Crystal record: Fr2CdI4 (I4/mmm)

Fr2CdI4 was modelled from Fr2CdCl4 (I4/mmm; itself a constructed crystal) by replacing Cl by I.

The geometry is from r2SCAN (our DFT code, 500 eV cutoff) under symmetry constraints. Single-point runs followed with the hybrid HSE06 (our DFT code) and PBEsol+SOC (VASP). Values from PBEsol (our DFT code) follow a separate relaxation.

Computing times, on virtual CPUs of a shared AMD EPYC server
Method | k-points | One run
r2SCAN (our DFT code) | 5×5×5 | 69 s on 1 CPU
PBEsol (our DFT code) | 5×5×5 | 56 s on 1 CPU
PBEsol+SOC (VASP) | 5×5×5 | not given
LAK (VASP) | 5×5×5 | not given
rMS-RPBEl (VASP) | 5×5×5 | not given
M06-SX (VASP) | 3×3×3 | not given
HSE06 (our DFT code) | 3×3×3 | 58 s on 2 CPUs
One run is the wall time to compute the 7-atom cell from scratch, at fixed geometry with those k-points, plus any analysis of its bands, orbitals and charges, which differs between methods.

The formation energy's elemental references include the I2 molecule.

The crystal is tetragonal, I4/mmm (No. 139), with a = 6.038 Å, c = 19.199 Å. Its sites are I 4c (0, 1/2, 0), 4e (0, 0, 0.1546); Cd 2a (0, 0, 0); Fr 4e (0, 0, 0.3609). Cd has 6 I at 2.97 to 3.02 Å.

Property | Method and value
Band gap (eV) | r2SCAN gives 2.09, HSE06 gives 2.50, PBEsol gives 1.65, PBEsol+SOC gives 1.32
Formation energy (eV/atom) | r2SCAN gives −1.444, PBEsol gives −1.272
Volume per atom (Å³) | r2SCAN gives 50.00, PBEsol gives 47.28
Bulk modulus (GPa) | PBEsol gives 13
Harmonic-mean electron mass (m_e) | r2SCAN gives 0.468, PBEsol gives 0.426
Harmonic-mean hole mass (m_e) | PBEsol gives 0.58
Mean electronic permittivity | r2SCAN gives 3.57, PBEsol gives 4.08
Shear modulus (GPa) | PBEsol gives 4

In r2SCAN the gap is indirect; the valence edge is mainly I p; the conduction edge is mainly Cd s and I p. rMS-RPBEl in the program VASP disagrees on the volume per atom, giving 55.46 Å³.

At 0 K, r2SCAN finds no imaginary vibration at the zone centre, though PBEsol finds a vibration that is very soft or unstable.